Relaxed structures: Au(001) on Nb2O5(111) (B-type pentoxide structure)

The metal film is strained to fit the substrate, and the learned potential PET-MAD placed it. DFT then relaxed the substrate's upper half and the film's two nearest planes, with the rest of the film rigid.

The substrate's slab alone (24 Nb and 60 O atoms), relaxed in r2SCAN+rVV10:
84
Lattice="6.8354 0 0 -0.7719 14.7427 0 0 0 28.9825" pbc="T T F"
O 2.577 1.034 5.5
O 2.191 8.405 5.5
O -0.003 7.089 5.931
O -0.389 14.46 5.931
O 2.406 4.895 5.97
O 2.02 12.266 5.97
O 0.567 2.934 6.226
O 0.181 10.305 6.226
Nb 2.459 2.632 6.435
O 4.447 2.813 6.386
Nb 2.073 10.003 6.435
O 4.061 10.184 6.386
Nb 2.106 6.618 6.453
Nb 1.72 13.99 6.453
O 3.912 7.046 7.075
O 3.526 14.417 7.075
O 5.759 5.018 7.196
O 5.373 12.39 7.196
Nb 5.933 3.211 7.415
Nb 5.808 6.946 7.417
Nb 5.547 10.582 7.415
Nb 5.422 14.318 7.417
O 1.11 6.429 7.998
O 0.724 13.801 7.998
O 2.33 2.026 8.12
O 1.944 9.398 8.12
O 6.578 1.318 8.31
O 6.192 8.69 8.31
O 0.539 3.811 9.027
O 0.153 11.182 9.027
O 4.784 3.158 9.089
O 4.398 10.53 9.089
O 5.743 6.174 9.51
O 5.357 13.545 9.51
Nb 0.945 5.501 9.843
O 2.858 5.498 9.833
Nb 0.559 12.872 9.843
O 2.472 12.87 9.833
Nb 1.108 1.869 9.9
Nb 0.722 9.241 9.9
O 1.449 0.139 10.266
O 1.063 7.511 10.266
O 4.326 0.739 10.394
O 3.94 8.11 10.394
O 2.541 2.735 10.824
Nb 4.466 2.765 10.797
Nb 4.299 6.392 10.778
O 2.122 10.138 10.801
Nb 4.045 10.16 10.807
Nb 3.925 13.75 10.761
O 6.455 2.138 11.058
O 6.083 9.473 11.148
O 0.559 5.079 11.571
O 4.455 11.822 11.637
O 0.202 12.478 11.585
O 4.828 4.433 11.658
O 5.221 14.269 12.32
O 5.618 6.949 12.353
O 3.016 6.246 12.513
O 2.64 13.559 12.528
O 3.885 9.224 12.654
O 4.393 1.816 12.816
O 1.524 1.258 13.069
Nb 6.393 1.265 13.242
Nb 6.009 8.692 13.224
Nb 6.253 5.005 13.262
Nb 5.927 12.445 13.269
O 1.075 8.645 13.547
O 6.068 10.654 13.485
O 6.476 3.215 13.575
Nb 2.988 1.753 14.033
Nb 2.863 5.67 14.2
Nb 2.865 9.066 14.186
Nb 2.554 13.085 14.229
O 0.864 5.572 14.259
O 0.574 12.904 14.303
O 4.752 5.309 14.407
O 4.409 12.741 14.441
O 2.748 3.492 14.567
O 5.013 8.576 14.717
O 2.577 10.802 14.656
O 6.179 0.781 14.872
O 3.25 0.115 15.03
O 2.791 7.294 15.132

The substrate's slab alone (24 Nb and 60 O atoms), relaxed in r2SCAN+rVV10:
84
Lattice="6.8354 0 0 -0.7719 14.7427 0 0 0 28.9825" pbc="T T F"
O 2.577 1.034 5.5
O 2.191 8.405 5.5
O -0.003 7.089 5.931
O -0.389 14.46 5.931
O 2.406 4.895 5.97
O 2.02 12.266 5.97
O 0.567 2.934 6.226
O 0.181 10.305 6.226
Nb 2.459 2.632 6.435
O 4.447 2.813 6.386
Nb 2.073 10.003 6.435
O 4.061 10.184 6.386
Nb 2.106 6.618 6.453
Nb 1.72 13.99 6.453
O 3.912 7.046 7.075
O 3.526 14.417 7.075
O 5.759 5.018 7.196
O 5.373 12.39 7.196
Nb 5.933 3.211 7.415
Nb 5.808 6.946 7.417
Nb 5.547 10.582 7.415
Nb 5.422 14.318 7.417
O 1.11 6.429 7.998
O 0.724 13.801 7.998
O 2.33 2.026 8.12
O 1.944 9.398 8.12
O 6.578 1.318 8.31
O 6.192 8.69 8.31
O 0.539 3.811 9.027
O 0.153 11.182 9.027
O 4.784 3.158 9.089
O 4.398 10.53 9.089
O 5.743 6.174 9.51
O 5.357 13.545 9.51
Nb 0.945 5.501 9.843
O 2.858 5.498 9.833
Nb 0.559 12.872 9.843
O 2.472 12.87 9.833
Nb 1.108 1.869 9.9
Nb 0.722 9.241 9.9
O 1.449 0.139 10.266
O 1.063 7.511 10.266
O 4.326 0.739 10.394
O 3.94 8.11 10.394
O 2.508 2.763 10.799
Nb 4.433 2.79 10.804
Nb 4.301 6.391 10.778
O 2.122 10.134 10.799
Nb 4.047 10.161 10.804
Nb 3.915 13.762 10.778
O 6.468 2.093 11.146
O 6.082 9.465 11.146
O 4.844 4.451 11.64
O 0.597 5.1 11.578
O 4.458 11.823 11.64
O 0.211 12.471 11.578
O 5.647 6.942 12.351
O 5.261 14.313 12.351
O 3.058 6.23 12.551
O 2.672 13.601 12.551
O 4.264 1.844 12.651
O 3.878 9.215 12.651
Nb 6.413 1.336 13.232
Nb 6.027 8.707 13.232
Nb 6.306 5.068 13.257
Nb 5.92 12.44 13.257
O 6.466 3.256 13.471
O 6.08 10.627 13.471
O 1.468 1.226 13.579
O 1.082 8.597 13.579
Nb 3.279 1.651 14.197
Nb 2.94 5.636 14.238
Nb 2.893 9.023 14.197
Nb 2.554 13.007 14.238
O 0.944 5.466 14.293
O 0.558 12.837 14.293
O 4.829 5.341 14.443
O 4.443 12.713 14.443
O 5.387 1.184 14.714
O 2.982 3.377 14.685
O 5.001 8.555 14.714
O 2.596 10.748 14.685
O 2.814 7.244 15.16
O 2.428 14.615 15.16

The strained film alone (48 Au atoms), relaxed in r2SCAN+rVV10:
48
Lattice="6.8354 0 0 -0.7719 14.7427 0 0 0 28.9825" pbc="T T F"
Au 6.28 0.698 17.438
Au 2.228 1.926 17.438
Au 5.012 3.155 17.438
Au 0.96 4.383 17.438
Au 3.744 5.612 17.438
Au -0.308 6.84 17.438
Au 2.476 8.069 17.438
Au 5.26 9.298 17.438
Au 1.208 10.526 17.438
Au 3.992 11.755 17.438
Au -0.06 12.983 17.438
Au 2.724 14.212 17.438
Au 1.471 0.085 19.467
Au 4.254 1.313 19.467
Au 0.203 2.542 19.467
Au 2.987 3.771 19.467
Au 5.77 4.999 19.467
Au 1.719 6.228 19.467
Au 4.502 7.456 19.467
Au 0.451 8.685 19.467
Au 3.235 9.913 19.467
Au 6.018 11.142 19.467
Au 1.967 12.37 19.467
Au 4.75 13.599 19.467
Au 6.284 0.703 21.51
Au 2.232 1.932 21.51
Au 5.016 3.16 21.51
Au 0.964 4.389 21.51
Au 3.748 5.617 21.51
Au -0.304 6.846 21.51
Au 2.48 8.074 21.51
Au 5.264 9.303 21.51
Au 1.212 10.531 21.51
Au 3.996 11.76 21.51
Au -0.056 12.989 21.51
Au 2.728 14.217 21.51
Au 1.474 0.089 23.56
Au 4.258 1.317 23.56
Au 0.206 2.546 23.56
Au 2.99 3.774 23.56
Au 5.774 5.003 23.56
Au 1.722 6.232 23.56
Au 4.506 7.46 23.56
Au 0.454 8.689 23.56
Au 3.238 9.917 23.56
Au 6.022 11.146 23.56
Au 1.97 12.374 23.56
Au 4.754 13.603 23.56
